Relaxed surfaces of Nb18N19 (P-4m2)

Miller indices refer to the conventional cell with roughly a = 2.9 Å, c = 47.0 Å. A slab's termination, or an adsorbate's site, needn't be the most stable one. Unless it was free, the lattice is the bulk crystal's, which may come from another functional.

A (001) slab (19 N and 18 Nb atoms), relaxed in RPBE:
37
Lattice="2.9343 0 0 0 2.9343 0 0 0 60.3626" pbc="T T F"
N 1.467 0 7.413
Nb 0 1.467 8.002
N 0 0 9.805
Nb 1.467 1.467 10.641
N 0 1.467 12.37
Nb 1.467 0 13.224
N 0 0 14.953
Nb 1.467 1.467 15.812
N 0 1.467 17.532
Nb 1.467 0 18.394
N 0 0 20.112
Nb 1.467 1.467 20.976
N 0 1.467 22.691
Nb 1.467 0 23.557
N 0 0 25.269
Nb 1.467 1.467 26.142
N 0 1.467 27.836
Nb 1.467 0 28.757
N 0 0 30.181
Nb 0 1.467 31.605
N 1.467 0 32.526
Nb 1.467 1.467 34.221
N 0 0 35.094
Nb 0 1.467 36.806
N 1.467 0 37.672
Nb 1.467 1.467 39.387
N 0 0 40.251
Nb 0 1.467 41.968
N 1.467 0 42.831
Nb 1.467 1.467 44.55
N 0 0 45.41
Nb 0 1.467 47.139
N 1.467 0 47.992
Nb 1.467 1.467 49.722
N 0 0 50.558
Nb 1.467 0 52.361
N 0 1.467 52.95

A (001) slab with CO added as an adsorbate (1 C, 76 N, 72 Nb and 1 O atoms), relaxed in RPBE with the first 132 atoms held:
150
Lattice="5.8686 0 0 0 5.8686 0 0 0 60.3626" pbc="T T F"
N 1.467 0 6.163
N 4.401 0 6.163
N 1.467 2.934 6.163
N 4.401 2.934 6.163
Nb 0 1.467 6.752
Nb 2.934 1.467 6.752
Nb 0 4.401 6.752
Nb 2.934 4.401 6.752
N 0 0 8.555
N 2.934 0 8.555
N 0 2.934 8.555
N 2.934 2.934 8.555
Nb 1.467 1.467 9.391
Nb 4.401 1.467 9.391
Nb 1.467 4.401 9.391
Nb 4.401 4.401 9.391
N 0 1.467 11.12
N 2.934 1.467 11.12
N 0 4.401 11.12
N 2.934 4.401 11.12
Nb 1.467 0 11.974
Nb 4.401 0 11.974
Nb 1.467 2.934 11.974
Nb 4.401 2.934 11.974
N 0 0 13.703
N 2.934 0 13.703
N 0 2.934 13.703
N 2.934 2.934 13.703
Nb 1.467 1.467 14.562
Nb 4.401 1.467 14.562
Nb 1.467 4.401 14.562
Nb 4.401 4.401 14.562
N 0 1.467 16.282
N 2.934 1.467 16.282
N 0 4.401 16.282
N 2.934 4.401 16.282
Nb 1.467 0 17.144
Nb 4.401 0 17.144
Nb 1.467 2.934 17.144
Nb 4.401 2.934 17.144
N 0 0 18.862
N 2.934 0 18.862
N 0 2.934 18.862
N 2.934 2.934 18.862
Nb 1.467 1.467 19.726
Nb 4.401 1.467 19.726
Nb 1.467 4.401 19.726
Nb 4.401 4.401 19.726
N 0 1.467 21.441
N 2.934 1.467 21.441
N 0 4.401 21.441
N 2.934 4.401 21.441
Nb 1.467 0 22.307
Nb 4.401 0 22.307
Nb 1.467 2.934 22.307
Nb 4.401 2.934 22.307
N 0 0 24.019
N 2.934 0 24.019
N 0 2.934 24.019
N 2.934 2.934 24.019
Nb 1.467 1.467 24.892
Nb 4.401 1.467 24.892
Nb 1.467 4.401 24.892
Nb 4.401 4.401 24.892
N 0 1.467 26.586
N 2.934 1.467 26.586
N 0 4.401 26.586
N 2.934 4.401 26.586
Nb 1.467 0 27.507
Nb 4.401 0 27.507
Nb 1.467 2.934 27.507
Nb 4.401 2.934 27.507
N 0 0 28.931
N 2.934 0 28.931
N 0 2.934 28.931
N 2.934 2.934 28.931
Nb 0 1.467 30.355
Nb 2.934 1.467 30.355
Nb 0 4.401 30.355
Nb 2.934 4.401 30.355
N 1.467 0 31.276
N 4.401 0 31.276
N 1.467 2.934 31.276
N 4.401 2.934 31.276
Nb 1.467 1.467 32.971
Nb 4.401 1.467 32.971
Nb 1.467 4.401 32.971
Nb 4.401 4.401 32.971
N 0 0 33.844
N 2.934 0 33.844
N 0 2.934 33.844
N 2.934 2.934 33.844
Nb 0 1.467 35.556
Nb 2.934 1.467 35.556
Nb 0 4.401 35.556
Nb 2.934 4.401 35.556
N 1.467 0 36.422
N 4.401 0 36.422
N 1.467 2.934 36.422
N 4.401 2.934 36.422
Nb 1.467 1.467 38.137
Nb 4.401 1.467 38.137
Nb 1.467 4.401 38.137
Nb 4.401 4.401 38.137
N 0 0 39.001
N 2.934 0 39.001
N 0 2.934 39.001
N 2.934 2.934 39.001
Nb 0 1.467 40.718
Nb 2.934 1.467 40.718
Nb 0 4.401 40.718
Nb 2.934 4.401 40.718
N 1.467 0 41.581
N 4.401 0 41.581
N 1.467 2.934 41.581
N 4.401 2.934 41.581
Nb 1.467 1.467 43.3
Nb 4.401 1.467 43.3
Nb 1.467 4.401 43.3
Nb 4.401 4.401 43.3
N 0 0 44.16
N 2.934 0 44.16
N 0 2.934 44.16
N 2.934 2.934 44.16
Nb 0 1.467 45.889
Nb 2.934 1.467 45.889
Nb 0 4.401 45.889
Nb 2.934 4.401 45.889
N 1.467 0 46.742
N 4.401 0 46.742
N 1.467 2.934 46.742
N 4.401 2.934 46.742
Nb 1.467 1.467 48.473
Nb 4.401 1.467 48.473
Nb 1.467 4.401 48.473
Nb 4.401 4.401 48.473
N 0.001 0 49.311
N 2.933 0 49.311
N 0 2.934 49.31
N 2.934 2.934 49.31
Nb 1.466 0 51.112
Nb 4.4 0 51.112
Nb 1.466 2.934 51.111
Nb 4.4 2.934 51.111
N 2.933 1.467 51.703
N 5.867 1.467 51.704
N 2.933 4.401 51.701
N 5.867 4.401 51.701
C 1.17 0.799 55.772
O 0.753 1.676 56.37

A (001) slab with CO added as an adsorbate (1 C, 76 N, 72 Nb and 1 O atoms), relaxed in RPBE with the first 132 atoms held:
150
Lattice="5.8686 0 0 0 5.8686 0 0 0 60.3626" pbc="T T F"
N 1.467 0 6.163
N 4.401 0 6.163
N 1.467 2.934 6.163
N 4.401 2.934 6.163
Nb 0 1.467 6.752
Nb 2.934 1.467 6.752
Nb 0 4.401 6.752
Nb 2.934 4.401 6.752
N 0 0 8.555
N 2.934 0 8.555
N 0 2.934 8.555
N 2.934 2.934 8.555
Nb 1.467 1.467 9.391
Nb 4.401 1.467 9.391
Nb 1.467 4.401 9.391
Nb 4.401 4.401 9.391
N 0 1.467 11.12
N 2.934 1.467 11.12
N 0 4.401 11.12
N 2.934 4.401 11.12
Nb 1.467 0 11.974
Nb 4.401 0 11.974
Nb 1.467 2.934 11.974
Nb 4.401 2.934 11.974
N 0 0 13.703
N 2.934 0 13.703
N 0 2.934 13.703
N 2.934 2.934 13.703
Nb 1.467 1.467 14.562
Nb 4.401 1.467 14.562
Nb 1.467 4.401 14.562
Nb 4.401 4.401 14.562
N 0 1.467 16.282
N 2.934 1.467 16.282
N 0 4.401 16.282
N 2.934 4.401 16.282
Nb 1.467 0 17.144
Nb 4.401 0 17.144
Nb 1.467 2.934 17.144
Nb 4.401 2.934 17.144
N 0 0 18.862
N 2.934 0 18.862
N 0 2.934 18.862
N 2.934 2.934 18.862
Nb 1.467 1.467 19.726
Nb 4.401 1.467 19.726
Nb 1.467 4.401 19.726
Nb 4.401 4.401 19.726
N 0 1.467 21.441
N 2.934 1.467 21.441
N 0 4.401 21.441
N 2.934 4.401 21.441
Nb 1.467 0 22.307
Nb 4.401 0 22.307
Nb 1.467 2.934 22.307
Nb 4.401 2.934 22.307
N 0 0 24.019
N 2.934 0 24.019
N 0 2.934 24.019
N 2.934 2.934 24.019
Nb 1.467 1.467 24.892
Nb 4.401 1.467 24.892
Nb 1.467 4.401 24.892
Nb 4.401 4.401 24.892
N 0 1.467 26.586
N 2.934 1.467 26.586
N 0 4.401 26.586
N 2.934 4.401 26.586
Nb 1.467 0 27.507
Nb 4.401 0 27.507
Nb 1.467 2.934 27.507
Nb 4.401 2.934 27.507
N 0 0 28.931
N 2.934 0 28.931
N 0 2.934 28.931
N 2.934 2.934 28.931
Nb 0 1.467 30.355
Nb 2.934 1.467 30.355
Nb 0 4.401 30.355
Nb 2.934 4.401 30.355
N 1.467 0 31.276
N 4.401 0 31.276
N 1.467 2.934 31.276
N 4.401 2.934 31.276
Nb 1.467 1.467 32.971
Nb 4.401 1.467 32.971
Nb 1.467 4.401 32.971
Nb 4.401 4.401 32.971
N 0 0 33.844
N 2.934 0 33.844
N 0 2.934 33.844
N 2.934 2.934 33.844
Nb 0 1.467 35.556
Nb 2.934 1.467 35.556
Nb 0 4.401 35.556
Nb 2.934 4.401 35.556
N 1.467 0 36.422
N 4.401 0 36.422
N 1.467 2.934 36.422
N 4.401 2.934 36.422
Nb 1.467 1.467 38.137
Nb 4.401 1.467 38.137
Nb 1.467 4.401 38.137
Nb 4.401 4.401 38.137
N 0 0 39.001
N 2.934 0 39.001
N 0 2.934 39.001
N 2.934 2.934 39.001
Nb 0 1.467 40.718
Nb 2.934 1.467 40.718
Nb 0 4.401 40.718
Nb 2.934 4.401 40.718
N 1.467 0 41.581
N 4.401 0 41.581
N 1.467 2.934 41.581
N 4.401 2.934 41.581
Nb 1.467 1.467 43.3
Nb 4.401 1.467 43.3
Nb 1.467 4.401 43.3
Nb 4.401 4.401 43.3
N 0 0 44.16
N 2.934 0 44.16
N 0 2.934 44.16
N 2.934 2.934 44.16
Nb 0 1.467 45.889
Nb 2.934 1.467 45.889
Nb 0 4.401 45.889
Nb 2.934 4.401 45.889
N 1.467 0 46.742
N 4.401 0 46.742
N 1.467 2.934 46.742
N 4.401 2.934 46.742
Nb 1.468 1.464 48.477
Nb 4.402 1.464 48.471
Nb 1.468 4.405 48.477
Nb 4.402 4.405 48.471
N 2.945 0 49.313
N 5.859 0 49.313
N 0.013 2.934 49.309
N 2.922 2.934 49.309
Nb 4.402 0 51.086
Nb 1.468 2.934 51.085
Nb 4.402 2.934 51.122
Nb 1.468 -0.001 51.221
N 2.956 1.484 51.708
N 5.849 1.484 51.708
N 2.956 4.383 51.708
N 5.849 4.384 51.708
C 1.476 5.858 53.568
O 1.484 5.846 54.71
